Relaxed structures: Pnma Co2Si(100) on Pnma IrSi(011)

3 cells of Co2Si(100) on 2 of IrSi(011), with [001] along [01-1]; the film is strained by +0.8% and +0.7% in the plane and −0.3% along its normal. The learned potential PET-MAD placed the film on the substrate, for up to three pairs of terminations. DFT then relaxed up to 6 Å on each side of the interface, with the rest of the substrate held and the rest of the film rigid, and the same atoms of each slab alone.

The interface (60 Co, 32 Ir and 62 Si atoms), relaxed in r2SCAN+rVV10:
154
Lattice="0 7.0378 0 -11.0582 0 0 0 0 35.84" pbc="T T F"
Si -9.27 1.014 6.751
Si -3.741 1.014 6.751
Si -10.084 4.537 6.755
Si -4.554 4.537 6.755
Ir -8.274 3.061 7.381
Ir -2.745 3.061 7.381
Ir -5.55 6.583 7.384
Ir -0.021 6.583 7.384
Ir -10.984 2.496 7.596
Ir -5.455 2.496 7.596
Ir -8.369 6.018 7.607
Ir -2.84 6.018 7.607
Si -7.247 1.033 8.255
Si -1.718 1.033 8.255
Si -6.577 4.549 8.26
Si -1.048 4.549 8.26
Si -9.325 2.49 9.402
Si -3.796 2.49 9.402
Si -10.033 6.008 9.407
Si -4.504 6.008 9.407
Ir -11.056 0.98 10.202
Ir -5.527 0.98 10.202
Ir -8.302 4.497 10.201
Ir -2.772 4.497 10.201
Ir -8.28 0.499 10.385
Ir -2.75 0.499 10.385
Ir -5.548 4.019 10.391
Ir -0.018 4.019 10.391
Si -7.304 2.514 11.211
Si -1.775 2.514 11.211
Si -6.522 6.035 11.212
Si -0.993 6.035 11.212
Si -10.044 0.371 12.26
Si -4.529 0.409 12.268
Si -9.302 3.904 12.266
Si -3.81 3.909 12.251
Ir -0.023 2.422 13.041
Ir -2.77 5.957 13.037
Ir -5.56 2.438 13.098
Ir -8.287 5.916 13.118
Ir -8.313 1.873 13.22
Ir -0.003 5.468 13.241
Ir -2.791 1.908 13.286
Ir -5.534 5.428 13.325
Si -6.527 0.442 14.004
Si -1.812 3.97 13.964
Si -1.008 0.422 14.122
Si -7.353 3.881 14.169
Si -9.945 1.896 15.131
Si -3.812 5.351 15.113
Si -4.541 1.827 15.233
Si -9.335 5.389 15.193
Ir -0.081 3.916 15.582
Ir -8.202 0.399 15.746
Ir -2.68 0.404 15.889
Ir -5.677 3.826 15.885
Ir -2.86 3.358 15.985
Ir -5.491 6.771 16.063
Ir -10.932 6.995 16.26
Ir -8.489 3.464 16.389
Si -0.934 2.035 16.83
Si -1.458 5.319 16.949
Si -6.581 1.715 17.093
Si -7.358 5.564 17.057
Co -3.603 5.491 17.444
Co -10.769 3.643 18.034
Co -8.877 0.584 18.172
Co -6.772 3.641 18.18
Co -1.581 0.466 18.3
Co -5.028 0.443 18.388
Co -8.743 5.131 18.909
Si -8.832 2.817 19.023
Si -4.989 2.732 19.111
Si -1.508 2.754 19.149
Co -1.456 5.065 19.13
Si -10.658 6.373 19.121
Co -5.181 5.091 19.196
Co -6.97 1.572 19.623
Si -6.982 6.345 19.565
Si -3.29 6.308 19.579
Co -10.676 1.58 19.683
Co -3.274 1.539 19.837
Co -3.295 3.942 20.33
Co -10.632 4.056 20.337
Co -7.006 3.986 20.419
Co -8.88 0.02 20.623
Co -1.391 0.026 20.69
Co -5.139 0.064 20.745
Co -8.841 2.471 21.325
Co -5.144 2.469 21.395
Co -1.451 2.469 21.397
Si -8.833 4.822 21.461
Si -5.141 4.8 21.494
Si -1.433 4.796 21.5
Si -10.661 1.263 21.933
Si -7.006 1.272 21.913
Si -3.289 1.284 22.054
Co -10.66 6.002 22.111
Co -6.997 6.004 22.09
Co -3.287 6.007 22.067
Co -6.996 3.545 22.74
Co -10.658 3.556 22.715
Co -3.297 3.578 22.712
Co -8.829 0.497 23.077
Co -5.161 0.495 23.114
Co -1.434 0.483 23.102
Co -8.826 5.079 23.746
Co -5.14 5.079 23.746
Co -1.454 5.079 23.746
Si -8.826 2.761 23.868
Si -5.14 2.761 23.868
Si -1.454 2.761 23.868
Si -10.668 6.278 24.35
Si -6.982 6.278 24.35
Si -3.296 6.278 24.35
Co -10.67 1.567 24.493
Co -6.984 1.567 24.493
Co -3.298 1.567 24.493
Co -10.669 3.975 25.116
Co -6.983 3.975 25.116
Co -3.297 3.975 25.116
Co -8.826 0.052 25.474
Co -5.14 0.052 25.474
Co -1.454 0.052 25.474
Co -8.828 2.454 26.144
Co -5.141 2.454 26.144
Co -1.455 2.454 26.144
Si -8.825 4.78 26.177
Si -5.139 4.78 26.177
Si -1.453 4.78 26.177
Si -10.669 1.298 26.779
Si -6.983 1.298 26.779
Si -3.297 1.298 26.779
Co -10.669 5.979 26.767
Co -6.983 5.979 26.767
Co -3.297 5.979 26.767
Co -10.67 3.609 27.547
Co -6.984 3.609 27.547
Co -3.298 3.609 27.547
Co -8.827 0.387 27.888
Co -5.141 0.387 27.888
Co -1.455 0.387 27.888
Co -8.824 5.087 28.381
Co -5.138 5.087 28.381
Co -1.452 5.087 28.381
Si -8.828 2.718 28.532
Si -5.141 2.718 28.532
Si -1.455 2.718 28.532
Si -10.668 6.32 28.981
Si -6.982 6.32 28.981
Si -3.296 6.32 28.981
Co -10.67 1.531 29.092
Co -6.984 1.531 29.092
Co -3.298 1.531 29.092

The strained slab of Pnma Co2Si(100) alone (60 Co and 30 Si atoms), relaxed in r2SCAN+rVV10:
90
Lattice="0 7.0378 0 -11.0582 0 0 0 0 24" pbc="T T F"
Co -10.698 3.867 6.523
Co -7.012 3.867 6.523
Co -3.326 3.867 6.523
Co -8.854 0.48 6.763
Co -5.17 0.48 6.763
Co -1.484 0.48 6.763
Si -8.855 2.739 7.297
Si -5.17 2.74 7.297
Si -1.483 2.74 7.297
Si -10.698 6.354 7.503
Si -7.012 6.353 7.508
Si -3.326 6.354 7.505
Co -8.856 5.073 7.587
Co -5.169 5.073 7.587
Co -1.483 5.073 7.587
Co -10.698 1.621 8.044
Co -7.012 1.621 8.045
Co -3.327 1.621 8.044
Co -10.699 4.007 8.765
Co -7.012 4.007 8.765
Co -3.326 4.007 8.765
Co -8.856 0.066 9.04
Co -5.169 0.066 9.04
Co -1.483 0.066 9.039
Co -8.855 2.498 9.679
Co -5.169 2.498 9.679
Co -1.483 2.498 9.679
Si -8.856 4.827 9.87
Si -5.169 4.827 9.87
Si -1.483 4.827 9.87
Si -10.698 1.293 10.282
Si -7.012 1.293 10.283
Si -3.326 1.293 10.282
Co -10.698 6.032 10.441
Co -7.012 6.032 10.44
Co -3.326 6.032 10.441
Co -10.698 3.567 11.083
Co -7.012 3.567 11.083
Co -3.326 3.567 11.083
Co -8.856 0.532 11.438
Co -5.169 0.532 11.438
Co -1.483 0.532 11.438
Co -8.855 5.107 12.098
Co -5.169 5.107 12.098
Co -1.483 5.107 12.098
Si -8.855 2.789 12.22
Si -5.169 2.789 12.22
Si -1.483 2.789 12.22
Si -10.698 6.307 12.703
Si -7.012 6.307 12.703
Si -3.325 6.307 12.703
Co -10.699 1.595 12.846
Co -7.013 1.595 12.846
Co -3.327 1.595 12.846
Co -10.699 4.004 13.469
Co -7.013 4.004 13.469
Co -3.326 4.004 13.469
Co -8.855 0.081 13.826
Co -5.169 0.081 13.826
Co -1.483 0.081 13.826
Co -8.857 2.483 14.497
Co -5.171 2.483 14.497
Co -1.485 2.483 14.497
Si -8.855 4.809 14.53
Si -5.169 4.809 14.53
Si -1.483 4.809 14.53
Si -10.698 1.326 15.131
Si -7.012 1.326 15.131
Si -3.326 1.326 15.131
Co -10.699 6.007 15.119
Co -7.013 6.007 15.119
Co -3.327 6.007 15.119
Co -10.699 3.637 15.899
Co -7.013 3.637 15.899
Co -3.327 3.637 15.899
Co -8.856 0.415 16.241
Co -5.17 0.415 16.241
Co -1.484 0.415 16.241
Co -8.854 5.115 16.734
Co -5.168 5.115 16.734
Co -1.482 5.115 16.734
Si -8.857 2.746 16.884
Si -5.171 2.746 16.884
Si -1.485 2.746 16.884
Si -10.697 6.348 17.333
Si -7.011 6.348 17.333
Si -3.325 6.348 17.333
Co -10.7 1.56 17.445
Co -7.014 1.56 17.445
Co -3.328 1.56 17.445

The interface (60 Co, 32 Ir and 62 Si atoms), relaxed in r2SCAN+rVV10:
154
Lattice="0 7.0378 0 -11.0582 0 0 0 0 35.84" pbc="T T F"
Si -9.27 1.014 6.733
Si -3.741 1.014 6.733
Si -10.084 4.537 6.737
Si -4.554 4.537 6.737
Ir -8.274 3.061 7.363
Ir -2.745 3.061 7.363
Ir -5.55 6.583 7.366
Ir -0.021 6.583 7.366
Ir -10.984 2.496 7.578
Ir -5.455 2.496 7.578
Ir -8.369 6.018 7.589
Ir -2.84 6.018 7.589
Si -7.247 1.033 8.237
Si -1.718 1.033 8.237
Si -6.577 4.549 8.242
Si -1.048 4.549 8.242
Si -9.325 2.49 9.384
Si -3.796 2.49 9.384
Si -10.033 6.008 9.389
Si -4.504 6.008 9.389
Ir -11.056 0.98 10.184
Ir -5.527 0.98 10.184
Ir -8.302 4.497 10.183
Ir -2.772 4.497 10.183
Ir -8.28 0.499 10.367
Ir -2.75 0.499 10.367
Ir -5.548 4.019 10.373
Ir -0.018 4.019 10.373
Si -7.304 2.514 11.193
Si -1.775 2.514 11.193
Si -6.522 6.035 11.194
Si -0.993 6.035 11.194
Si -4.511 0.405 12.245
Si -9.344 3.911 12.226
Si -3.8 3.901 12.24
Si -10.092 0.418 12.261
Ir -8.31 5.944 13.008
Ir -2.766 5.95 12.998
Ir -5.561 2.427 13.065
Ir -0.057 2.465 13.072
Ir -8.342 1.962 13.164
Ir -2.801 1.913 13.344
Ir -5.537 5.4 13.294
Ir -0.019 5.457 13.283
Si -6.524 0.419 13.97
Si -1.764 3.989 14.021
Si -1.056 0.426 14.151
Si -7.367 3.929 14.151
Si -9.425 5.402 15.091
Si -3.809 5.382 15.098
Si -4.547 1.8 15.178
Si -10.124 1.919 15.166
Ir -8.352 0.489 15.488
Ir -5.642 3.822 15.854
Ir -0.05 3.911 15.882
Ir -2.837 3.296 15.962
Ir -2.847 0.363 16.087
Ir -5.627 6.828 16.149
Ir -0.067 7.007 16.324
Ir -8.413 3.59 16.477
Si -6.717 1.831 16.555
Si -1.619 5.304 17.103
Si -8.075 5.96 17.101
Si -1.067 1.994 17.16
Co -3.774 5.277 17.422
Co -10.072 5.203 17.825
Co -6.311 5.129 17.938
Co -10.196 2.762 18.295
Si -2.965 0.445 18.493
Si -10.095 0.477 18.548
Co -6.552 2.772 18.466
Co -2.767 2.839 18.496
Si -6.387 0.477 18.609
Si -8.353 3.95 19.037
Si -4.682 3.867 19.094
Co -0.921 6.223 19.069
Si -0.892 3.873 19.211
Co -8.262 6.278 19.289
Co -4.706 6.27 19.358
Co -0.952 1.566 19.664
Co -8.372 1.639 19.78
Co -4.662 1.634 19.791
Co -2.804 4.74 20.128
Co -10.146 4.752 20.206
Co -6.504 4.724 20.262
Co -10.155 0.119 20.822
Co -2.809 0.12 20.755
Co -6.505 0.144 20.896
Si -10.205 2.429 20.884
Si -2.779 2.442 20.899
Si -6.506 2.454 20.926
Si -0.971 5.972 21.38
Co -4.635 3.651 21.543
Si -8.331 5.972 21.549
Si -4.64 5.981 21.541
Co -8.363 3.642 21.556
Co -0.95 3.651 21.559
Co -0.966 1.196 22.143
Co -8.347 1.225 22.187
Co -4.633 1.223 22.178
Co -10.2 5.183 22.585
Co -6.487 5.163 22.61
Co -2.787 5.188 22.569
Co -10.185 2.738 23.184
Co -6.493 2.737 23.198
Co -2.798 2.739 23.179
Si -10.178 0.426 23.331
Si -6.492 0.426 23.331
Si -2.806 0.426 23.331
Si -8.335 3.945 23.827
Si -4.649 3.945 23.827
Si -0.963 3.945 23.827
Co -8.335 6.262 23.95
Co -4.649 6.262 23.95
Co -0.963 6.262 23.95
Co -8.335 1.643 24.558
Co -4.649 1.643 24.558
Co -0.963 1.643 24.558
Co -10.179 4.755 24.956
Co -6.493 4.755 24.956
Co -2.807 4.755 24.956
Co -10.178 0.124 25.613
Co -6.492 0.124 25.613
Co -2.806 0.124 25.613
Si -10.177 2.45 25.633
Si -6.491 2.45 25.633
Si -2.805 2.45 25.633
Si -8.334 5.943 26.212
Si -4.648 5.943 26.212
Si -0.961 5.943 26.212
Co -8.335 3.621 26.265
Co -4.649 3.621 26.265
Co -0.963 3.621 26.265
Co -8.334 1.207 26.919
Co -4.648 1.207 26.919
Co -0.962 1.207 26.919
Co -10.177 5.087 27.395
Co -6.491 5.087 27.395
Co -2.805 5.087 27.395
Co -10.177 2.729 27.866
Co -6.491 2.729 27.866
Co -2.805 2.729 27.866
Si -10.176 0.45 28.227
Si -6.49 0.45 28.227
Si -2.804 0.45 28.227
Si -8.334 3.956 28.545
Si -4.648 3.956 28.545
Si -0.962 3.956 28.545
Co -8.333 6.257 28.532
Co -4.647 6.257 28.532
Co -0.961 6.257 28.532
Co -8.332 1.674 29.116
Co -4.646 1.674 29.116
Co -0.96 1.674 29.116

The strained slab of Pnma Co2Si(100) alone (60 Co and 30 Si atoms), relaxed in r2SCAN+rVV10:
90
Lattice="0 7.0378 0 -11.0582 0 0 0 0 25.6" pbc="T T F"
Co -10.218 5.222 7.247
Co -6.532 5.222 7.247
Co -2.846 5.222 7.246
Si -10.218 0.45 7.799
Si -6.532 0.45 7.798
Si -2.846 0.45 7.798
Co -10.218 2.764 7.825
Co -6.532 2.763 7.825
Co -2.846 2.763 7.825
Si -8.375 3.944 8.183
Si -4.689 3.944 8.184
Si -1.003 3.944 8.183
Co -8.375 6.226 8.505
Co -4.689 6.226 8.505
Co -1.003 6.226 8.505
Co -8.375 1.538 8.97
Co -4.689 1.538 8.971
Co -1.003 1.538 8.97
Co -10.218 4.734 9.453
Co -6.532 4.734 9.453
Co -2.846 4.734 9.453
Co -10.218 0.096 10.09
Co -6.532 0.096 10.091
Co -2.846 0.096 10.09
Si -10.218 2.419 10.134
Si -6.532 2.419 10.134
Si -2.846 2.419 10.134
Si -8.375 5.951 10.727
Si -4.689 5.951 10.727
Si -1.003 5.951 10.727
Co -8.375 3.631 10.755
Co -4.689 3.631 10.755
Co -1.003 3.631 10.756
Co -8.375 1.208 11.387
Co -4.689 1.208 11.386
Co -1.003 1.208 11.386
Co -10.218 5.161 11.824
Co -6.532 5.161 11.824
Co -2.846 5.161 11.824
Co -10.218 2.726 12.41
Co -6.532 2.726 12.41
Co -2.846 2.726 12.41
Si -10.218 0.411 12.556
Si -6.532 0.411 12.556
Si -2.846 0.411 12.556
Si -8.375 3.93 13.053
Si -4.689 3.93 13.053
Si -1.003 3.93 13.053
Co -8.375 6.247 13.175
Co -4.689 6.247 13.175
Co -1.003 6.247 13.175
Co -8.375 1.627 13.784
Co -4.689 1.627 13.784
Co -1.003 1.627 13.784
Co -10.219 4.74 14.182
Co -6.533 4.74 14.182
Co -2.847 4.74 14.182
Co -10.218 0.108 14.839
Co -6.532 0.108 14.839
Co -2.846 0.108 14.839
Si -10.217 2.435 14.859
Si -6.531 2.435 14.859
Si -2.845 2.435 14.859
Si -8.374 5.928 15.438
Si -4.688 5.928 15.438
Si -1.002 5.928 15.438
Co -8.375 3.606 15.49
Co -4.689 3.606 15.49
Co -1.003 3.606 15.49
Co -8.374 1.192 16.144
Co -4.688 1.192 16.144
Co -1.002 1.192 16.144
Co -10.217 5.072 16.621
Co -6.531 5.072 16.621
Co -2.845 5.072 16.621
Co -10.217 2.714 17.091
Co -6.531 2.714 17.091
Co -2.845 2.714 17.091
Si -10.216 0.435 17.452
Si -6.53 0.435 17.452
Si -2.844 0.435 17.452
Si -8.374 3.941 17.77
Si -4.688 3.941 17.77
Si -1.002 3.941 17.77
Co -8.373 6.242 17.758
Co -4.687 6.242 17.758
Co -1.001 6.242 17.758
Co -8.372 1.659 18.342
Co -4.686 1.659 18.342
Co -1 1.659 18.342

The interface (60 Co, 32 Ir and 62 Si atoms), relaxed in r2SCAN+rVV10:
154
Lattice="0 7.0378 0 -11.0582 0 0 0 0 35.84" pbc="T T F"
Si -9.27 1.014 6.736
Si -3.741 1.014 6.736
Si -10.084 4.537 6.739
Si -4.554 4.537 6.739
Ir -8.274 3.061 7.365
Ir -2.745 3.061 7.365
Ir -5.55 6.583 7.369
Ir -0.021 6.583 7.369
Ir -10.984 2.496 7.581
Ir -5.455 2.496 7.581
Ir -8.369 6.018 7.591
Ir -2.84 6.018 7.591
Si -7.247 1.033 8.24
Si -1.718 1.033 8.24
Si -6.577 4.549 8.245
Si -1.048 4.549 8.245
Si -9.325 2.49 9.387
Si -3.796 2.49 9.387
Si -10.033 6.008 9.392
Si -4.504 6.008 9.392
Ir -11.056 0.98 10.187
Ir -5.527 0.98 10.187
Ir -8.302 4.497 10.186
Ir -2.772 4.497 10.186
Ir -8.28 0.499 10.37
Ir -2.75 0.499 10.37
Ir -5.548 4.019 10.376
Ir -0.018 4.019 10.376
Si -7.304 2.514 11.195
Si -1.775 2.514 11.195
Si -6.522 6.035 11.196
Si -0.993 6.035 11.196
Si -4.515 0.42 12.24
Si -3.803 3.99 12.242
Si -10.031 0.464 12.252
Si -9.297 3.991 12.26
Ir -5.56 2.446 12.915
Ir -11.055 2.52 13.018
Ir -2.747 6.038 13.036
Ir -8.287 6.007 13.056
Ir -2.785 2.026 13.27
Ir -8.312 2.004 13.35
Ir -5.533 5.494 13.377
Ir -11.031 5.562 13.372
Si -6.606 0.499 13.998
Si -1.019 0.567 14.02
Si -1.712 4.048 14.026
Si -7.32 4.035 14.187
Si -4.543 2.01 15.054
Si -3.815 5.444 15.143
Si -10.058 2.097 15.19
Si -9.256 5.603 15.245
Ir -2.756 0.409 15.722
Ir -2.862 3.383 16.014
Ir -0.095 4.128 16.04
Ir -5.551 6.998 16.034
Ir -5.646 4.16 16.065
Ir -0.004 7.034 16.059
Ir -8.375 0.595 16.3
Si -6.562 2.08 16.354
Ir -8.425 3.622 16.416
Si -1.028 2.053 16.949
Si -1.865 5.572 16.858
Si -7.218 5.67 17.173
Co -10.175 1.334 18.074
Co -2.872 1.306 18.089
Si -10.185 3.682 18.233
Co -6.575 1.123 18.254
Si -6.478 3.417 18.343
Si -2.949 3.602 18.349
Si -4.693 0.035 18.624
Si -8.464 0.053 18.767
Si -0.967 0.157 18.761
Co -1.028 4.842 18.804
Co -8.293 4.766 18.925
Co -4.766 4.757 18.933
Co -8.4 2.409 19.43
Co -0.993 2.443 19.384
Co -4.7 2.36 19.497
Co -2.871 6.343 19.743
Co -10.235 6.312 19.821
Co -6.548 6.272 19.842
Co -10.241 3.9 20.485
Co -2.865 3.914 20.527
Si -6.558 1.531 20.59
Si -10.244 1.576 20.552
Si -2.834 1.565 20.56
Co -6.548 3.861 20.569
Si -8.393 5.101 21.136
Si -4.714 5.098 21.132
Si -1.021 5.108 21.084
Co -8.414 0.387 21.207
Co -4.689 0.366 21.184
Co -1.014 0.384 21.185
Co -8.409 2.808 21.85
Co -1.026 2.818 21.837
Co -4.691 2.8 21.863
Co -10.246 5.894 22.224
Co -6.549 5.902 22.232
Co -2.862 5.901 22.205
Co -2.858 1.299 22.847
Co -10.241 1.304 22.851
Co -6.552 1.296 22.854
Si -10.243 3.617 22.98
Si -6.551 3.609 22.989
Si -2.861 3.617 22.987
Si -8.394 0.092 23.469
Si -4.708 0.092 23.469
Si -1.022 0.092 23.469
Co -8.394 4.813 23.591
Co -4.708 4.813 23.591
Co -1.022 4.813 23.591
Co -8.394 2.372 24.239
Co -4.707 2.372 24.239
Co -1.022 2.372 24.239
Co -10.238 6.361 24.583
Co -6.552 6.361 24.583
Co -2.866 6.361 24.583
Co -10.237 3.896 25.235
Co -6.551 3.896 25.235
Co -2.865 3.896 25.235
Si -10.236 1.587 25.381
Si -6.55 1.587 25.381
Si -2.864 1.587 25.381
Si -8.393 5.113 25.801
Si -4.707 5.113 25.801
Si -1.021 5.113 25.801
Co -8.394 0.4 26.02
Co -4.708 0.4 26.02
Co -1.022 0.4 26.02
Co -8.393 2.85 26.634
Co -4.707 2.85 26.634
Co -1.02 2.85 26.634
Co -10.235 5.905 26.909
Co -6.549 5.905 26.909
Co -2.863 5.905 26.909
Co -10.236 1.286 27.641
Co -6.55 1.286 27.641
Co -2.864 1.286 27.641
Si -10.235 3.584 28.12
Si -6.549 3.584 28.12
Si -2.863 3.584 28.12
Co -8.393 4.877 28.119
Co -4.707 4.877 28.119
Co -1.021 4.877 28.119
Si -8.393 0.178 28.377
Si -4.707 0.178 28.377
Si -1.021 0.178 28.377
Co -8.392 2.447 28.894
Co -4.706 2.447 28.894
Co -1.02 2.447 28.894
Co -10.236 6.045 29.131
Co -6.549 6.045 29.131
Co -2.864 6.045 29.131

The strained slab of Pnma Co2Si(100) alone (60 Co and 30 Si atoms), relaxed in r2SCAN+rVV10:
90
Lattice="0 7.0378 0 -11.0582 0 0 0 0 24" pbc="T T F"
Co -10.261 1.351 6.557
Co -6.575 1.351 6.557
Co -2.889 1.351 6.557
Si -10.261 3.588 6.653
Si -6.575 3.589 6.653
Si -2.889 3.589 6.653
Si -8.418 0.165 7.073
Si -4.732 0.165 7.073
Si -1.046 0.165 7.073
Co -8.419 4.836 7.269
Co -4.732 4.836 7.269
Co -1.046 4.836 7.268
Co -8.418 2.502 7.765
Co -4.732 2.502 7.765
Co -1.046 2.502 7.765
Co -10.261 6.307 8.086
Co -6.575 6.307 8.085
Co -2.889 6.307 8.086
Si -10.261 1.575 8.852
Si -6.575 1.575 8.852
Si -2.889 1.575 8.852
Co -10.261 3.929 8.876
Co -6.575 3.929 8.876
Co -2.889 3.929 8.876
Co -8.418 0.415 9.496
Co -4.732 0.415 9.496
Co -1.046 0.415 9.496
Si -8.418 5.136 9.46
Si -4.732 5.136 9.46
Si -1.046 5.136 9.459
Co -8.418 2.841 10.161
Co -4.732 2.841 10.161
Co -1.046 2.841 10.161
Co -10.261 5.944 10.527
Co -6.575 5.944 10.527
Co -2.889 5.944 10.527
Co -10.261 1.335 11.144
Co -6.575 1.335 11.144
Co -2.889 1.335 11.144
Si -10.261 3.643 11.312
Si -6.575 3.643 11.312
Si -2.889 3.643 11.312
Si -8.418 0.126 11.783
Si -4.732 0.126 11.783
Si -1.046 0.126 11.783
Co -8.418 4.846 11.905
Co -4.732 4.846 11.905
Co -1.046 4.846 11.905
Co -8.418 2.406 12.553
Co -4.732 2.406 12.553
Co -1.046 2.406 12.553
Co -10.262 6.395 12.897
Co -6.576 6.395 12.897
Co -2.89 6.395 12.897
Co -10.261 3.93 13.548
Co -6.575 3.93 13.548
Co -2.889 3.93 13.548
Si -10.26 1.621 13.695
Si -6.574 1.621 13.695
Si -2.888 1.621 13.695
Si -8.417 5.147 14.115
Si -4.731 5.147 14.115
Si -1.045 5.147 14.115
Co -8.419 0.434 14.333
Co -4.732 0.434 14.333
Co -1.046 0.434 14.333
Co -8.417 2.884 14.948
Co -4.731 2.884 14.948
Co -1.045 2.884 14.948
Co -10.26 5.939 15.223
Co -6.574 5.939 15.223
Co -2.888 5.939 15.223
Co -10.26 1.32 15.955
Co -6.574 1.32 15.955
Co -2.888 1.32 15.955
Si -10.259 3.618 16.434
Si -6.573 3.618 16.434
Si -2.887 3.618 16.434
Co -8.417 4.911 16.433
Co -4.731 4.911 16.433
Co -1.045 4.911 16.433
Si -8.418 0.212 16.691
Si -4.732 0.212 16.691
Si -1.046 0.212 16.691
Co -8.416 2.481 17.208
Co -4.73 2.481 17.208
Co -1.044 2.481 17.208
Co -10.26 6.079 17.444
Co -6.574 6.079 17.444
Co -2.888 6.079 17.444
